Relaxed structures: R-3c Al2O3(01-12) on I41/a SrWO4(101)

3 cells of Al2O3(01-12) on 2 of SrWO4(101), with [2-201] along [11-1]; the film is strained by +1.1% and −4.5% in the plane and +1.5% along its normal. The learned potential PET-MAD placed the film on the substrate, for up to three pairs of terminations. DFT then relaxed up to 6 Å on each side of the interface, with the rest of the substrate held and the rest of the film rigid, and the same atoms of each slab alone.

The interface (60 Al, 154 O, 16 Sr and 16 W atoms), relaxed in r2SCAN+rVV10:
246
Lattice="-2.7031 6.5091 0 -8.1093 -6.5091 0 0 0 50.4" pbc="T T F"
O -6.47 -0.521 7.064
O -1.064 -0.521 7.064
Sr -8.046 1.385 7.351
Sr -2.64 1.385 7.351
O -4.751 -2.787 7.47
O -2.048 3.723 7.47
O -7.398 -3.788 7.987
O -4.695 2.721 7.987
W -5.406 -1.329 8.229
W -2.703 5.18 8.229
O -9.43 -0.219 8.548
O -4.024 -0.219 8.548
O -6.671 1.232 9.34
O -1.265 1.232 9.34
W -8.098 -4.045 9.585
W -5.394 2.464 9.585
O -6.233 -1.708 9.785
O -3.53 4.801 9.785
O -8.893 -2.622 10.318
O -3.487 -2.622 10.318
O -6.792 -4.62 10.665
O -4.089 1.89 10.665
Sr -8.111 -0.263 10.788
Sr -2.704 -0.263 10.788
Sr -5.406 -2.919 12.018
Sr -2.703 3.59 12.018
O -6.679 1.473 12.13
O -1.272 1.473 12.13
O -10.035 -0.531 12.501
O -4.629 -0.531 12.501
O -7.332 -1.426 12.909
O -1.926 -1.426 12.909
W -8.109 -5.613 13.248
W -5.406 0.896 13.248
O -6.837 -4.391 13.544
O -4.134 2.118 13.544
O -9.382 -3.019 14.181
O -3.975 -3.019 14.181
W -8.109 -1.797 14.477
W -2.703 -1.797 14.477
O -6.183 0.526 14.816
O -0.777 0.526 14.816
O -8.886 -0.369 15.224
O -3.48 -0.369 15.224
O -6.837 -2.373 15.595
O -4.134 4.136 15.595
Sr -8.109 2.019 15.707
Sr -2.703 2.019 15.707
Sr -5.406 -0.674 16.936
Sr -2.703 5.835 16.936
O -9.382 -2.791 17.048
O -3.975 -2.791 17.048
O -7.332 -4.795 17.419
O -4.629 1.714 17.419
O -7.332 0.819 17.827
O -1.926 0.819 17.827
W -8.109 -3.368 18.166
W -5.406 3.142 18.166
O -6.837 -2.146 18.462
O -4.134 4.364 18.462
O -9.382 -0.774 19.099
O -3.975 -0.774 19.099
W -8.109 0.448 19.395
W -2.703 0.448 19.395
O -8.886 -3.738 19.734
O -6.183 2.771 19.734
O -6.183 -4.633 20.142
O -3.48 1.876 20.142
O -1.475 -0.131 20.524
O -6.888 -0.167 20.561
Sr -5.329 -2.268 20.657
Sr -2.778 4.247 20.652
O -9.533 -0.572 21.748
Sr -8.225 -4.87 21.814
O -7.274 -2.426 22.209
Sr -4.97 1.564 22.168
O -4.579 3.968 22.372
W -8.078 -0.913 22.738
O -4.117 -0.857 22.701
O -2.118 2.79 22.937
O -6.78 0.322 23.204
O -1.574 0.062 23.355
W -2.594 -1.371 23.533
O -9.117 1.34 23.484
O -6.717 3.054 23.583
O -8.675 -1.338 24.306
O -3.986 1.525 24.521
W -7.757 1.933 24.503
W -2.666 2.738 24.656
O -3.332 4.385 24.847
Sr -7.962 -6.253 25.066
Sr -5.601 -1.048 25.103
O -3.056 -1.471 25.304
O -1.023 2.462 25.45
O -6.04 -3.548 25.568
O -7.113 0.773 25.708
O -3.027 2.353 26.917
O -4.823 -1.941 27.148
O -7.37 -1.638 27.102
O -9.375 0.16 27.097
O -5.617 2.699 27.105
Al -3.022 -2.032 27.198
O -1.078 0.426 27.156
Al -1.244 2.236 27.331
Al -6.195 -3.041 27.431
Al -7.575 0.124 27.434
Al -4.403 1.395 27.522
Al -2.559 5.642 27.727
O -7.706 -3.955 28.047
O -3.451 -0.149 28.027
O -9.758 -2.386 28.089
O -5.867 0.395 28.051
O -7.973 1.974 28.105
O -4.091 4.702 28.069
Al -8.098 -2.111 28.834
Al -4.934 -1.055 28.83
Al -6.346 2.315 28.842
Al -6.765 -5.335 28.876
Al -1.875 0.074 28.869
Al -3.153 3.315 28.883
O -8.185 -0.297 29.249
O -1.894 1.884 29.214
O -3.665 -2.436 29.277
O -6.274 -2.245 29.263
O -10.787 -0.033 29.329
O -4.463 2.129 29.251
O -6.446 -4.741 30.59
O -8.35 -2.826 30.559
O -2.045 -0.642 30.577
O -4.643 -0.396 30.57
O -6.546 1.532 30.556
O -2.838 3.945 30.582
Al -6.506 -2.924 30.942
Al -3.359 -1.844 30.949
Al -7.85 0.324 30.94
Al -4.715 1.405 30.935
Al -1.547 2.492 30.938
Al -2.91 5.75 30.982
O -4.88 -2.682 31.696
O -6.934 -1.102 31.68
O -9.38 -0.514 31.69
O -0.629 1.07 31.687
O -3.075 1.657 31.67
O -5.128 3.237 31.683
Al -7.104 -5.198 32.41
Al -8.455 -1.94 32.407
Al -5.302 -0.859 32.41
Al -2.148 0.23 32.407
Al -6.653 2.399 32.407
Al -3.5 3.481 32.41
O -7.166 -3.384 32.754
O -3.46 -0.969 32.761
O -5.364 0.955 32.754
O -7.965 1.201 32.761
O -1.658 3.371 32.761
O -3.562 5.295 32.754
O -5.513 -1.577 34.112
O -8.113 -1.334 34.121
O -10.018 0.592 34.112
O -1.806 0.836 34.121
O -3.711 2.762 34.112
O -6.311 3.005 34.121
Al -6.822 -2.777 34.467
Al -3.668 -1.689 34.463
Al -8.174 0.481 34.463
Al -5.02 1.562 34.467
Al -1.866 2.651 34.463
Al -3.218 5.902 34.467
O -5.893 -4.203 35.199
O -8.344 -3.618 35.201
O -2.036 -1.448 35.201
O -4.091 0.136 35.199
O -6.542 0.721 35.201
O -2.289 4.475 35.199
Al -7.414 -5.045 35.932
Al -8.766 -1.794 35.936
Al -5.612 -0.706 35.932
Al -2.459 0.375 35.936
Al -6.964 2.545 35.936
Al -3.81 3.634 35.932
O -4.322 -2.15 36.279
O -6.924 -1.904 36.286
O -8.828 0.02 36.279
O -0.617 0.266 36.286
O -2.52 2.189 36.279
O -5.122 2.435 36.286
O -7.072 -4.439 37.646
O -8.977 -2.513 37.637
O -2.67 -0.343 37.637
O -5.269 -0.1 37.646
O -7.175 1.827 37.637
O -3.467 4.24 37.646
Al -7.132 -2.624 37.988
Al -3.979 -1.543 37.992
Al -0.825 -0.454 37.988
Al -8.485 0.627 37.992
Al -5.33 1.715 37.988
Al -2.177 2.796 37.992
O -5.5 -2.384 38.726
O -7.555 -0.799 38.724
O -10.006 -0.214 38.726
O -1.248 1.37 38.724
O -3.698 1.956 38.726
O -5.753 3.54 38.724
Al -7.726 -4.896 39.461
Al -9.076 -1.641 39.453
Al -5.924 -0.556 39.461
Al -2.769 0.528 39.453
Al -7.274 2.698 39.453
Al -4.122 3.783 39.461
O -7.788 -3.086 39.828
O -1.481 -0.917 39.828
O -4.083 -0.66 39.834
O -5.986 1.253 39.828
O -8.588 1.51 39.834
O -2.281 3.679 39.834
O -7.966 -5.606 41.129
O -4.263 -3.186 41.132
O -6.164 -1.267 41.129
O -8.768 -1.017 41.132
O -2.461 1.153 41.132
O -4.362 3.073 41.129
Al -4.287 -1.372 41.549
Al -8.793 0.798 41.549
Al -2.485 2.968 41.549
Al -7.465 -2.484 41.573
Al -1.157 -0.314 41.573
Al -5.662 1.856 41.573
O -8.972 -3.317 42.329
O -2.665 -1.147 42.329
O -7.17 1.023 42.329
O -6.537 -3.897 42.375
O -4.735 0.443 42.375
O -2.933 4.782 42.375
Al -8.069 -4.877 42.884
Al -4.838 -3.531 42.894
Al -9.343 -1.361 42.894
Al -6.267 -0.537 42.884
Al -3.036 0.808 42.894
Al -4.465 3.802 42.884
O -5.036 -1.819 43.272
O -7.636 -1.534 43.333
O -9.541 0.351 43.272
O -1.329 0.636 43.333
O -3.234 2.521 43.272
O -5.834 2.806 43.333

The strained slab of R-3c Al2O3(01-12) alone (60 Al and 90 O atoms), relaxed in r2SCAN+rVV10:
150
Lattice="-2.7031 6.5091 0 -8.1093 -6.5091 0 0 0 30.24" pbc="T T F"
O -4.809 -1.961 6.993
O -7.407 -1.679 7.049
O -9.315 0.208 6.993
O -1.1 0.49 7.049
O -3.007 2.378 6.993
O -5.605 2.66 7.049
Al -6.173 -2.964 7.436
Al -3.098 -2.136 7.425
Al -7.604 0.034 7.425
Al -4.371 1.375 7.436
Al -1.296 2.203 7.425
Al -2.569 5.715 7.436
O -7.708 -3.94 7.955
O -9.776 -2.352 7.998
O -3.469 -0.182 7.998
O -5.906 0.4 7.955
O -7.974 1.987 7.998
O -4.104 4.739 7.955
Al -6.777 -5.357 8.746
Al -4.976 -1.017 8.746
Al -3.173 3.322 8.746
Al -8.149 -2.127 8.77
Al -1.842 0.042 8.77
Al -6.347 2.212 8.77
O -3.67 -2.482 9.188
O -6.274 -2.236 9.193
O -8.175 -0.313 9.188
O -10.779 -0.066 9.193
O -1.868 1.857 9.188
O -4.472 2.104 9.193
O -6.455 -4.754 10.488
O -8.356 -2.837 10.484
O -2.049 -0.667 10.484
O -4.653 -0.414 10.488
O -6.554 1.502 10.484
O -2.85 3.925 10.488
Al -6.515 -2.945 10.864
Al -3.362 -1.857 10.871
Al -7.867 0.312 10.871
Al -4.713 1.395 10.864
Al -1.56 2.482 10.871
Al -2.911 5.734 10.864
O -4.885 -2.698 11.604
O -6.941 -1.117 11.601
O -9.39 -0.529 11.604
O -0.634 1.052 11.601
O -3.083 1.641 11.604
O -5.139 3.222 11.601
Al -7.112 -5.213 12.326
Al -8.463 -1.955 12.322
Al -5.31 -0.874 12.326
Al -2.156 0.215 12.322
Al -6.661 2.385 12.322
Al -3.508 3.466 12.326
O -7.173 -3.399 12.669
O -3.468 -0.983 12.677
O -5.371 0.94 12.669
O -7.973 1.186 12.677
O -1.666 3.356 12.677
O -3.569 5.28 12.669
O -5.521 -1.592 14.028
O -8.12 -1.349 14.036
O -10.026 0.577 14.028
O -1.813 0.821 14.036
O -3.719 2.747 14.028
O -6.319 2.991 14.036
Al -6.83 -2.792 14.382
Al -3.676 -1.704 14.378
Al -8.181 0.466 14.378
Al -5.028 1.547 14.382
Al -1.874 2.636 14.378
Al -3.226 5.887 14.382
O -5.901 -4.218 15.114
O -8.351 -3.633 15.117
O -2.044 -1.463 15.117
O -4.098 0.121 15.114
O -6.549 0.707 15.117
O -2.296 4.461 15.114
Al -7.422 -5.06 15.847
Al -5.62 -0.72 15.847
Al -3.818 3.619 15.847
Al -8.774 -1.809 15.851
Al -2.466 0.361 15.851
Al -6.972 2.53 15.851
O -4.33 -2.165 16.194
O -6.932 -1.919 16.202
O -8.836 0.005 16.194
O -0.625 0.251 16.202
O -2.528 2.175 16.194
O -5.13 2.421 16.202
O -7.079 -4.454 17.561
O -8.985 -2.528 17.553
O -2.677 -0.358 17.553
O -5.277 -0.114 17.561
O -7.183 1.812 17.553
O -3.475 4.225 17.561
Al -7.14 -2.639 17.903
Al -3.987 -1.558 17.907
Al -0.833 -0.469 17.903
Al -8.492 0.612 17.907
Al -5.338 1.701 17.903
Al -2.185 2.782 17.907
O -5.508 -2.398 18.642
O -7.563 -0.814 18.639
O -10.013 -0.229 18.642
O -1.255 1.356 18.639
O -3.706 1.941 18.642
O -5.761 3.525 18.639
Al -7.734 -4.91 19.376
Al -9.084 -1.656 19.369
Al -5.932 -0.571 19.376
Al -2.777 0.514 19.369
Al -7.282 2.683 19.369
Al -4.13 3.768 19.376
O -7.796 -3.101 19.744
O -1.489 -0.932 19.744
O -4.091 -0.675 19.75
O -5.994 1.238 19.744
O -8.596 1.495 19.75
O -2.289 3.665 19.75
O -7.974 -5.621 21.044
O -4.271 -3.201 21.047
O -6.172 -1.281 21.044
O -8.776 -1.031 21.047
O -2.469 1.138 21.047
O -4.37 3.058 21.044
Al -7.472 -2.498 21.489
Al -4.295 -1.386 21.465
Al -1.165 -0.329 21.489
Al -8.8 0.783 21.465
Al -5.67 1.841 21.489
Al -2.493 2.953 21.465
O -8.98 -3.331 22.245
O -2.672 -1.162 22.245
O -7.178 1.008 22.245
O -6.545 -3.911 22.29
O -4.743 0.428 22.29
O -2.941 4.768 22.29
Al -8.077 -4.891 22.8
Al -4.846 -3.546 22.81
Al -9.351 -1.376 22.81
Al -6.275 -0.552 22.8
Al -3.044 0.794 22.81
Al -4.472 3.787 22.8
O -5.044 -1.833 23.188
O -7.644 -1.549 23.249
O -9.549 0.336 23.188
O -1.336 0.621 23.249
O -3.242 2.506 23.188
O -5.841 2.791 23.249
